Relaxed structures from a DFT study of the gas-phase abstraction Ru(C6H6)(chd) + CH3 → Ru(cyclo[CH2CHCHCHCHCH])(C6H6) + CH4; chd: 1,3-cyclohexadiene

They can include metastable forms and fragments. Learned potentials proposed many of the starting structures.

A free molecule (12 C, 14 H and 1 Ru atoms, singlet), relaxed in ωB97X-D3(BJ):
27
pbc="F F F"
Ru 0.328 0.349 -0.042
C 0.856 -0.955 1.537
H 1.874 -0.991 1.935
C -0.101 -0.003 1.998
H 0.141 0.733 2.77
C -1.329 -0.015 1.248
H -2.012 0.822 1.445
C -2.02 -1.336 0.935
H -2.791 -1.159 0.168
H -2.555 -1.706 1.83
C -0.989 -2.362 0.441
H -0.987 -3.265 1.079
H -1.24 -2.704 -0.576
C 0.398 -1.735 0.418
H 1.165 -2.341 -0.081
C 1.32 0.313 -1.99
H 1.723 -0.565 -2.497
C -0.053 0.665 -2.18
H -0.687 0.084 -2.851
C -0.58 1.766 -1.459
H -1.639 2.014 -1.549
C 0.234 2.496 -0.55
H -0.202 3.303 0.041
C 1.594 2.122 -0.356
H 2.211 2.662 0.365
C 2.151 1.056 -1.116
H 3.189 0.755 -0.964

A free molecule (12 C, 13 H and 1 Ru atoms, doublet), relaxed in ωB97X-D3(BJ):
26
pbc="F F F"
Ru -0.19 -0.005 0.33
C 0.911 -1.818 -0.066
H 0.716 -2.75 0.469
C 0.555 -1.722 -1.483
H -0.137 -2.472 -1.878
C 1.046 -0.76 -2.312
H 0.762 -0.756 -3.369
C 1.951 0.323 -1.785
H 1.655 1.294 -2.216
H 2.999 0.154 -2.113
C 1.846 0.393 -0.266
H 2.383 1.227 0.2
C 1.759 -0.818 0.492
H 2.191 -0.931 1.49
C -0.694 1.743 1.535
H -0.008 2.517 1.887
C -0.954 0.607 2.344
H -0.473 0.505 3.319
C -1.761 -0.44 1.831
H -1.91 -1.352 2.411
C -2.373 -0.308 0.547
H -2.982 -1.123 0.152
C -2.199 0.877 -0.214
H -2.659 0.967 -1.2
C -1.319 1.883 0.253
H -1.117 2.764 -0.358

The reactants' complex (13 C, 17 H and 1 Ru atoms, doublet), relaxed in ωB97X-D3(BJ):
31
pbc="F F F"
Ru 0.345 0.713 0.31
C 0.936 -0.536 1.907
H 1.979 -0.599 2.229
C 0.055 0.478 2.39
H 0.387 1.24 3.101
C -1.225 0.489 1.734
H -1.851 1.368 1.936
C -2 -0.805 1.529
H -2.783 -0.629 0.774
H -2.526 -1.087 2.461
C -1.048 -1.919 1.07
H -1.019 -2.746 1.803
H -1.396 -2.363 0.124
C 0.355 -1.354 0.875
H 1.053 -2.026 0.359
C 1.275 0.588 -1.668
H 1.656 -0.311 -2.155
C -0.103 0.939 -1.834
H -0.753 0.331 -2.463
C -0.608 2.067 -1.145
H -1.669 2.314 -1.215
C 0.235 2.827 -0.287
H -0.183 3.655 0.288
C 1.602 2.465 -0.127
H 2.241 3.035 0.551
C 2.134 1.366 -0.856
H 3.177 1.071 -0.726
C -0.061 -2.632 -2.745
H 0.81 -3.272 -2.904
H -0.852 -2.601 -3.498
H -0.161 -2.065 -1.817
